Relaxed structures: Y2Co12P7

In Y2Co12P7, one P atom in 14 (site 1 of 3) was replaced by S, As or Se. All runs used one cell of 42 atoms, in which the atoms and the lattice relaxed.

S substituting for P (site 1 of 3) in Y2Co12P7 (P-6), 1 in 14, spin-polarized, relaxed in r2SCAN (doubtful: the cells may differ in a second way, such as a distortion that only some of them made, so their differences needn't come from the stated change):
{"group": "P-6", "cell": {"a": 8.947, "c": 7.166}, "sites": [["Co", "3j", 0.1005, 0.3925, 0], ["Co", "3j", 0.3991, 0.2148, 0], ["Co", "3k", 0.101, 0.3917, 0.5], ["Co", "3k", 0.3957, 0.2137, 0.5], ["Co", "6l", 0.0467, 0.7661, 0.249], ["Co", "6l", 0.533, 0.0941, 0.2534], ["P", "1f", "2/3", "1/3", 0.5], ["P", "3j", 0.0737, 0.6285, 0], ["P", "3k", 0.0739, 0.629, 0.5], ["P", "6l", 0.2626, 0.0393, 0.25], ["S", "1e", "2/3", "1/3", 0], ["Y", "1a", 0, 0, 0], ["Y", "1b", 0, 0, 0.5], ["Y", "2h", "1/3", "2/3", 0.2502]]}

S substituting for P (site 1 of 3) in Y2Co12P7 (P-6), 1 in 14, spin-polarized, relaxed in PBEsol:
{"group": "P-6", "cell": {"a": 8.919, "c": 7.061}, "sites": [["Co", "3j", 0.1014, 0.7088, 0], ["Co", "3j", 0.3998, 0.1838, 0], ["Co", "3k", 0.102, 0.7098, 0.5], ["Co", "3k", 0.3948, 0.1812, 0.5], ["Co", "6l", 0.0479, 0.2791, 0.2491], ["Co", "6l", 0.5308, 0.4415, 0.2536], ["P", "1f", "2/3", "1/3", 0.5], ["P", "3j", 0.0721, 0.4463, 0], ["P", "3k", 0.0719, 0.4456, 0.5], ["P", "6l", 0.2638, 0.2226, 0.2497], ["S", "1e", "2/3", "1/3", 0], ["Y", "1a", 0, 0, 0], ["Y", "1b", 0, 0, 0.5], ["Y", "2h", "1/3", "2/3", 0.2502]]}

As substituting for P (site 1 of 3) in Y2Co12P7 (P-6), 1 in 14, spin-polarized, relaxed in r2SCAN (doubtful: the cells may differ in a second way, such as a distortion that only some of them made, so their differences needn't come from the stated change):
{"group": "P-6", "cell": {"a": 8.968, "c": 7.164}, "sites": [["As", "1e", "2/3", "1/3", 0], ["Co", "3j", 0.1005, 0.3938, 0], ["Co", "3j", 0.3842, 0.2092, 0], ["Co", "3k", 0.1001, 0.3926, 0.5], ["Co", "3k", 0.3954, 0.2141, 0.5], ["Co", "6l", 0.0492, 0.7673, 0.2509], ["Co", "6l", 0.5342, 0.0966, 0.2533], ["P", "1f", "2/3", "1/3", 0.5], ["P", "3j", 0.0747, 0.6297, 0], ["P", "3k", 0.0744, 0.6296, 0.5], ["P", "6l", 0.263, 0.0401, 0.2506], ["Y", "1a", 0, 0, 0], ["Y", "1b", 0, 0, 0.5], ["Y", "2h", "1/3", "2/3", 0.2501]]}

As substituting for P (site 1 of 3) in Y2Co12P7 (P-6), 1 in 14, spin-polarized, relaxed in PBEsol:
{"group": "P-6", "cell": {"a": 8.939, "c": 7.067}, "sites": [["As", "1e", "2/3", "1/3", 0], ["Co", "3j", 0.1022, 0.7084, 0], ["Co", "3j", 0.3838, 0.1746, 0], ["Co", "3k", 0.1016, 0.7087, 0.5], ["Co", "3k", 0.395, 0.1812, 0.5], ["Co", "6l", 0.0499, 0.2801, 0.251], ["Co", "6l", 0.5312, 0.4411, 0.2521], ["P", "1f", "2/3", "1/3", 0.5], ["P", "3j", 0.0727, 0.4461, 0], ["P", "3k", 0.0721, 0.4456, 0.5], ["P", "6l", 0.2639, 0.2225, 0.2508], ["Y", "1a", 0, 0, 0], ["Y", "1b", 0, 0, 0.5], ["Y", "2h", "1/3", "2/3", 0.2502]]}

Se substituting for P (site 1 of 3) in Y2Co12P7 (P-6), 1 in 14, spin-polarized, relaxed in r2SCAN (doubtful: the cells may differ in a second way, such as a distortion that only some of them made, so their differences needn't come from the stated change):
{"group": "P-6", "cell": {"a": 8.986, "c": 7.162}, "sites": [["Co", "3j", 0.1015, 0.7076, 0], ["Co", "3j", 0.3857, 0.1769, 0], ["Co", "3k", 0.1012, 0.7092, 0.5], ["Co", "3k", 0.3961, 0.1823, 0.5], ["Co", "6l", 0.0483, 0.2807, 0.2502], ["Co", "6l", 0.5306, 0.4413, 0.2547], ["P", "1f", "2/3", "1/3", 0.5], ["P", "3j", 0.0748, 0.4453, 0], ["P", "3k", 0.0743, 0.4447, 0.5], ["P", "6l", 0.2621, 0.2231, 0.2509], ["Se", "1e", "2/3", "1/3", 0], ["Y", "1a", 0, 0, 0], ["Y", "1b", 0, 0, 0.5], ["Y", "2h", "1/3", "2/3", 0.2503]]}

Se substituting for P (site 1 of 3) in Y2Co12P7 (P-6), 1 in 14, spin-polarized, relaxed in PBEsol:
{"group": "P-6", "cell": {"a": 8.956, "c": 7.059}, "sites": [["Co", "3j", 0.1758, 0.7899, 0], ["Co", "3j", 0.3937, 0.1024, 0], ["Co", "3k", 0.1815, 0.786, 0.5], ["Co", "3k", 0.3926, 0.1022, 0.5], ["Co", "6l", 0.0843, 0.5284, 0.2543], ["Co", "6l", 0.2791, 0.2297, 0.2505], ["P", "1d", "1/3", "2/3", 0.5], ["P", "3j", 0.4465, 0.3733, 0], ["P", "3k", 0.4454, 0.3732, 0.5], ["P", "6l", 0.0409, 0.2633, 0.2508], ["Se", "1c", "1/3", "2/3", 0], ["Y", "1a", 0, 0, 0], ["Y", "1b", 0, 0, 0.5], ["Y", "2i", "2/3", "1/3", 0.2505]]}
